Relaxed structures from a DFT study of the reaction Si2H6(g) → SiH3* + SiH3* (dissociative adsorption; the two halves go to the two atoms of one dimer) at whichever two nearby dimer atoms give the lowest path (bare Ge and bare Ge) on clean Ge(001)-2×1, strained by −1.5% in its plane

They can include metastable forms and reference structures, such as a clean host or a free molecule. Learned potentials proposed many of the starting structures, and made any amorphous part.

A slab (Ge112H38Si2), relaxed in r2SCAN+rVV10 with the first 64 atoms held:
152
Lattice="15.761 0 0 0 15.761 0 0 0 27.5" pbc="T T F"
H 1.97 0.81 6
H 5.91 0.81 6
H 9.851 0.81 6
H 13.791 0.81 6
H 1.97 3.13 6
H 5.91 3.13 6
H 9.851 3.13 6
H 13.791 3.13 6
H 1.97 4.751 6
H 5.91 4.751 6
H 9.851 4.751 6
H 13.791 4.751 6
H 1.97 7.07 6
H 5.91 7.07 6
H 9.851 7.07 6
H 13.791 7.07 6
H 1.97 8.691 6
H 5.91 8.691 6
H 9.851 8.691 6
H 13.791 8.691 6
H 1.97 11.01 6
H 5.91 11.01 6
H 9.851 11.01 6
H 13.791 11.01 6
H 1.97 12.631 6
H 5.91 12.631 6
H 9.851 12.631 6
H 13.791 12.631 6
H 1.97 14.951 6
H 5.91 14.951 6
H 9.851 14.951 6
H 13.791 14.951 6
Ge 1.97 1.97 7.013
Ge 5.91 1.97 7.013
Ge 9.851 1.97 7.013
Ge 13.791 1.97 7.013
Ge 1.97 5.91 7.013
Ge 5.91 5.91 7.013
Ge 9.851 5.91 7.013
Ge 13.791 5.91 7.013
Ge 1.97 9.851 7.013
Ge 5.91 9.851 7.013
Ge 9.851 9.851 7.013
Ge 13.791 9.851 7.013
Ge 1.97 13.791 7.013
Ge 5.91 13.791 7.013
Ge 9.851 13.791 7.013
Ge 13.791 13.791 7.013
Ge 0 1.97 8.442
Ge 3.94 1.97 8.442
Ge 7.88 1.97 8.442
Ge 11.821 1.97 8.442
Ge 0 5.91 8.442
Ge 3.94 5.91 8.442
Ge 7.88 5.91 8.442
Ge 11.821 5.91 8.442
Ge 0 9.851 8.442
Ge 3.94 9.851 8.442
Ge 7.88 9.851 8.442
Ge 11.821 9.851 8.442
Ge 0 13.791 8.442
Ge 3.94 13.791 8.442
Ge 7.88 13.791 8.442
Ge 11.821 13.791 8.442
Ge 3.987 0.003 9.861
Ge 7.861 0.001 9.859
Ge 15.74 0.001 9.863
Ge 3.962 3.942 9.874
Ge 7.828 3.941 9.876
Ge 11.831 3.936 9.868
Ge 15.701 3.941 9.868
Ge 3.991 7.877 9.865
Ge 7.861 7.88 9.865
Ge 11.868 7.886 9.878
Ge 15.74 7.88 9.867
Ge 3.956 11.82 9.864
Ge 7.841 11.82 9.866
Ge 11.857 11.821 9.856
Ge 15.705 11.82 9.869
Ge 11.876 15.759 9.87
Ge 1.989 0.003 11.207
Ge 9.861 0.005 11.208
Ge 1.944 3.944 11.209
Ge 9.829 3.949 11.227
Ge 1.992 7.878 11.209
Ge 9.854 7.87 11.226
Ge 1.949 11.817 11.212
Ge 9.853 11.805 11.197
Ge 5.929 0.022 11.362
Ge 13.819 0.001 11.383
Ge 13.76 3.944 11.378
Ge 5.892 3.958 11.398
Ge 5.929 7.855 11.372
Ge 13.817 7.879 11.383
Ge 5.897 11.811 11.366
Ge 13.77 11.817 11.387
Ge 1.971 1.971 12.615
Ge 9.859 1.964 12.629
Ge 1.969 5.912 12.622
Ge 9.829 5.906 12.638
Ge 1.972 9.847 12.621
Ge 9.916 9.861 12.618
Ge 1.976 13.793 12.611
Ge 9.93 13.777 12.581
Ge 5.885 9.836 12.825
Ge 5.868 13.8 12.804
Ge 5.909 1.974 12.857
Ge 13.793 1.975 12.851
Ge 5.941 5.917 12.897
Ge 13.769 5.907 12.854
Ge 13.778 9.843 12.859
Ge 13.8 13.796 12.854
Ge 7.949 9.703 14.147
Ge 7.937 13.839 14.124
Ge 3.861 1.844 14.216
Ge 11.753 1.866 14.225
Ge 0.076 2.106 14.215
Ge 7.951 2.146 14.233
Ge 0.061 5.772 14.207
Ge 8.009 5.853 14.246
Ge 3.867 6.052 14.221
Ge 11.733 6.088 14.222
Ge 3.864 9.703 14.227
Ge 11.743 9.696 14.229
Ge 0.07 9.982 14.206
Ge 0.086 13.657 14.21
Ge 3.86 13.932 14.22
Ge 11.752 13.906 14.206
Ge 0.98 0.002 15.017
Ge 8.967 0.092 15.032
Ge 2.957 3.95 15.018
Ge 10.833 3.976 15.012
Ge 0.961 7.875 15.009
Ge 2.971 11.816 15.012
Ge 8.813 11.777 14.998
Ge 11.275 11.811 15.388
Ge 8.743 7.831 15.509
Ge 8.463 3.979 15.85
Ge 0.591 11.816 15.847
Ge 3.363 0.009 15.861
Ge 0.576 3.944 15.854
Ge 3.335 7.873 15.869
Ge 11.287 7.891 15.909
Ge 11.333 15.755 15.852
H 6.094 8.156 17.328
Si 7.564 8.112 17.556
Si 11.628 11.814 17.743
H 13.089 11.79 18.007
H 7.983 9.407 18.159
H 10.994 10.613 18.34
H 11.037 13.035 18.344
H 7.872 7.017 18.512

A slab (Ge112H40Si2), relaxed in r2SCAN+rVV10 with the first 64 atoms held:
154
Lattice="15.761 0 0 0 15.761 0 0 0 27.5" pbc="T T F"
H 1.97 0.81 6
H 5.91 0.81 6
H 9.851 0.81 6
H 13.791 0.81 6
H 1.97 3.13 6
H 5.91 3.13 6
H 9.851 3.13 6
H 13.791 3.13 6
H 1.97 4.751 6
H 5.91 4.751 6
H 9.851 4.751 6
H 13.791 4.751 6
H 1.97 7.07 6
H 5.91 7.07 6
H 9.851 7.07 6
H 13.791 7.07 6
H 1.97 8.691 6
H 5.91 8.691 6
H 9.851 8.691 6
H 13.791 8.691 6
H 1.97 11.01 6
H 5.91 11.01 6
H 9.851 11.01 6
H 13.791 11.01 6
H 1.97 12.631 6
H 5.91 12.631 6
H 9.851 12.631 6
H 13.791 12.631 6
H 1.97 14.951 6
H 5.91 14.951 6
H 9.851 14.951 6
H 13.791 14.951 6
Ge 1.97 1.97 7.013
Ge 5.91 1.97 7.013
Ge 9.851 1.97 7.013
Ge 13.791 1.97 7.013
Ge 1.97 5.91 7.013
Ge 5.91 5.91 7.013
Ge 9.851 5.91 7.013
Ge 13.791 5.91 7.013
Ge 1.97 9.851 7.013
Ge 5.91 9.851 7.013
Ge 9.851 9.851 7.013
Ge 13.791 9.851 7.013
Ge 1.97 13.791 7.013
Ge 5.91 13.791 7.013
Ge 9.851 13.791 7.013
Ge 13.791 13.791 7.013
Ge 0 1.97 8.442
Ge 3.94 1.97 8.442
Ge 7.88 1.97 8.442
Ge 11.821 1.97 8.442
Ge 0 5.91 8.442
Ge 3.94 5.91 8.442
Ge 7.88 5.91 8.442
Ge 11.821 5.91 8.442
Ge 0 9.851 8.442
Ge 3.94 9.851 8.442
Ge 7.88 9.851 8.442
Ge 11.821 9.851 8.442
Ge 0 13.791 8.442
Ge 3.94 13.791 8.442
Ge 7.88 13.791 8.442
Ge 11.821 13.791 8.442
Ge 3.994 0.001 9.866
Ge 7.867 0.004 9.863
Ge 11.876 0.001 9.871
Ge 15.739 0 9.87
Ge 3.961 3.941 9.869
Ge 7.825 3.939 9.871
Ge 11.834 3.936 9.863
Ge 15.706 3.939 9.866
Ge 3.998 7.879 9.869
Ge 7.86 7.879 9.861
Ge 11.867 7.88 9.866
Ge 15.745 7.881 9.868
Ge 3.956 11.82 9.868
Ge 7.834 11.821 9.866
Ge 11.841 11.822 9.861
Ge 15.703 11.822 9.869
Ge 1.992 0 11.209
Ge 9.871 -0.001 11.212
Ge 1.947 3.94 11.209
Ge 9.83 3.94 11.213
Ge 1.995 7.882 11.212
Ge 9.864 7.883 11.204
Ge 1.945 11.82 11.212
Ge 9.837 11.818 11.205
Ge 5.937 0.008 11.372
Ge 5.888 3.948 11.391
Ge 13.763 3.932 11.372
Ge 5.936 7.873 11.381
Ge 13.808 7.886 11.375
Ge 5.892 11.815 11.375
Ge 13.764 11.828 11.382
Ge 13.812 15.753 11.391
Ge 1.97 1.97 12.615
Ge 9.85 1.969 12.627
Ge 1.971 5.91 12.618
Ge 9.816 5.91 12.593
Ge 1.97 9.851 12.623
Ge 9.851 9.85 12.587
Ge 1.969 13.792 12.618
Ge 9.884 13.792 12.594
Ge 13.805 5.906 12.833
Ge 5.908 9.848 12.849
Ge 13.793 9.853 12.849
Ge 5.895 13.795 12.833
Ge 5.909 1.971 12.856
Ge 13.791 1.97 12.857
Ge 5.928 5.913 12.875
Ge 13.772 13.789 12.875
Ge 11.733 5.929 14.148
Ge 7.991 9.84 14.149
Ge 7.967 13.772 14.148
Ge 3.861 1.839 14.216
Ge 11.749 1.82 14.231
Ge 0.078 2.1 14.216
Ge 7.951 2.118 14.232
Ge 0.076 5.771 14.217
Ge 7.998 5.822 14.21
Ge 3.867 6.048 14.217
Ge 3.868 9.715 14.221
Ge 11.71 9.86 14.15
Ge 0.072 9.987 14.22
Ge 0.072 13.653 14.217
Ge 3.863 13.929 14.218
Ge 11.703 13.88 14.211
Ge 8.915 0.05 15.049
Ge 2.961 3.945 15.018
Ge 10.784 3.889 15.046
Ge 0.973 7.88 15.014
Ge 2.966 11.821 15.016
Ge 0.979 15.756 15.018
Ge 8.564 7.856 15.447
Ge 11.055 7.888 15.43
Ge 8.646 11.812 15.428
Ge 11.137 11.846 15.447
Ge 3.36 0.005 15.859
Ge 0.579 3.935 15.859
Ge 8.409 3.971 15.855
Ge 3.35 7.879 15.86
Ge 0.588 11.822 15.861
Ge 11.292 15.73 15.856
H 11.641 7.859 16.852
H 8.062 11.842 16.851
H 6.299 7.981 17.7
Si 7.784 7.952 17.687
Si 11.88 11.757 17.7
H 13.364 11.749 17.752
H 8.299 9.186 18.336
H 11.363 10.518 18.336
H 8.261 6.77 18.448
H 11.367 12.933 18.446

A slab (Ge112H38Si2), relaxed in r2SCAN+rVV10 with the first 64 atoms held:
152
Lattice="15.761 0 0 0 15.761 0 0 0 27.5" pbc="T T F"
H 1.97 0.81 6
H 5.91 0.81 6
H 9.851 0.81 6
H 13.791 0.81 6
H 1.97 3.13 6
H 5.91 3.13 6
H 9.851 3.13 6
H 13.791 3.13 6
H 1.97 4.751 6
H 5.91 4.751 6
H 9.851 4.751 6
H 13.791 4.751 6
H 1.97 7.07 6
H 5.91 7.07 6
H 9.851 7.07 6
H 13.791 7.07 6
H 1.97 8.691 6
H 5.91 8.691 6
H 9.851 8.691 6
H 13.791 8.691 6
H 1.97 11.01 6
H 5.91 11.01 6
H 9.851 11.01 6
H 13.791 11.01 6
H 1.97 12.631 6
H 5.91 12.631 6
H 9.851 12.631 6
H 13.791 12.631 6
H 1.97 14.951 6
H 5.91 14.951 6
H 9.851 14.951 6
H 13.791 14.951 6
Ge 1.97 1.97 7.013
Ge 5.91 1.97 7.013
Ge 9.851 1.97 7.013
Ge 13.791 1.97 7.013
Ge 1.97 5.91 7.013
Ge 5.91 5.91 7.013
Ge 9.851 5.91 7.013
Ge 13.791 5.91 7.013
Ge 1.97 9.851 7.013
Ge 5.91 9.851 7.013
Ge 9.851 9.851 7.013
Ge 13.791 9.851 7.013
Ge 1.97 13.791 7.013
Ge 5.91 13.791 7.013
Ge 9.851 13.791 7.013
Ge 13.791 13.791 7.013
Ge 0 1.97 8.442
Ge 3.94 1.97 8.442
Ge 7.88 1.97 8.442
Ge 11.821 1.97 8.442
Ge 0 5.91 8.442
Ge 3.94 5.91 8.442
Ge 7.88 5.91 8.442
Ge 11.821 5.91 8.442
Ge 0 9.851 8.442
Ge 3.94 9.851 8.442
Ge 7.88 9.851 8.442
Ge 11.821 9.851 8.442
Ge 0 13.791 8.442
Ge 3.94 13.791 8.442
Ge 7.88 13.791 8.442
Ge 11.821 13.791 8.442
Ge 3.994 0.001 9.866
Ge 7.866 0.003 9.863
Ge 11.876 0 9.871
Ge 15.742 0 9.868
Ge 3.959 3.94 9.868
Ge 7.825 3.94 9.871
Ge 11.835 3.937 9.863
Ge 15.707 3.939 9.866
Ge 3.997 7.879 9.868
Ge 7.86 7.88 9.864
Ge 11.868 7.881 9.869
Ge 15.746 7.881 9.866
Ge 3.955 11.821 9.866
Ge 7.833 11.82 9.868
Ge 11.841 11.822 9.864
Ge 15.704 11.822 9.868
Ge 1.993 0 11.209
Ge 9.869 -0.001 11.213
Ge 1.947 3.94 11.209
Ge 9.832 3.942 11.213
Ge 1.995 7.881 11.212
Ge 9.864 7.882 11.213
Ge 1.945 11.82 11.212
Ge 9.837 11.82 11.212
Ge 5.937 0.009 11.372
Ge 5.885 3.946 11.388
Ge 13.764 3.931 11.372
Ge 5.936 7.87 11.382
Ge 13.812 7.884 11.374
Ge 5.889 11.817 11.374
Ge 13.766 11.831 11.382
Ge 13.816 15.755 11.388
Ge 1.97 1.97 12.617
Ge 9.851 1.97 12.623
Ge 1.97 5.91 12.617
Ge 9.806 5.911 12.604
Ge 1.97 9.851 12.622
Ge 9.851 9.851 12.603
Ge 1.97 13.792 12.618
Ge 9.895 13.79 12.603
Ge 13.807 5.906 12.832
Ge 5.901 9.849 12.844
Ge 13.8 9.852 12.844
Ge 5.895 13.796 12.833
Ge 5.909 1.971 12.856
Ge 13.792 1.97 12.856
Ge 5.922 5.908 12.874
Ge 13.779 13.793 12.874
Ge 3.862 1.839 14.217
Ge 11.748 1.822 14.225
Ge 0.078 2.101 14.217
Ge 7.953 2.118 14.225
Ge 0.076 5.771 14.216
Ge 7.984 5.808 14.215
Ge 11.742 5.947 14.157
Ge 3.864 6.046 14.217
Ge 3.866 9.712 14.219
Ge 7.97 9.843 14.16
Ge 11.732 9.859 14.16
Ge 0.074 9.989 14.219
Ge 0.076 13.654 14.218
Ge 7.96 13.753 14.158
Ge 3.864 13.93 14.216
Ge 11.716 13.893 14.214
Ge 8.91 0.043 15.033
Ge 2.96 3.943 15.02
Ge 10.791 3.897 15.033
Ge 0.97 7.88 15.014
Ge 2.971 11.821 15.014
Ge 0.981 15.758 15.02
Ge 8.542 7.849 15.442
Ge 11.158 11.853 15.443
Ge 11.057 7.896 15.466
Ge 8.643 11.805 15.469
Ge 3.362 0.003 15.86
Ge 0.578 3.937 15.859
Ge 8.418 3.961 15.857
Ge 3.347 7.878 15.859
Ge 0.594 11.823 15.859
Ge 11.284 15.739 15.856
H 13.474 11.802 17.639
H 6.243 7.952 17.662
Si 7.729 7.979 17.669
Si 11.99 11.737 17.663
H 8.189 9.257 18.273
H 11.57 10.447 18.271
H 8.239 6.845 18.479
H 11.461 12.857 18.481
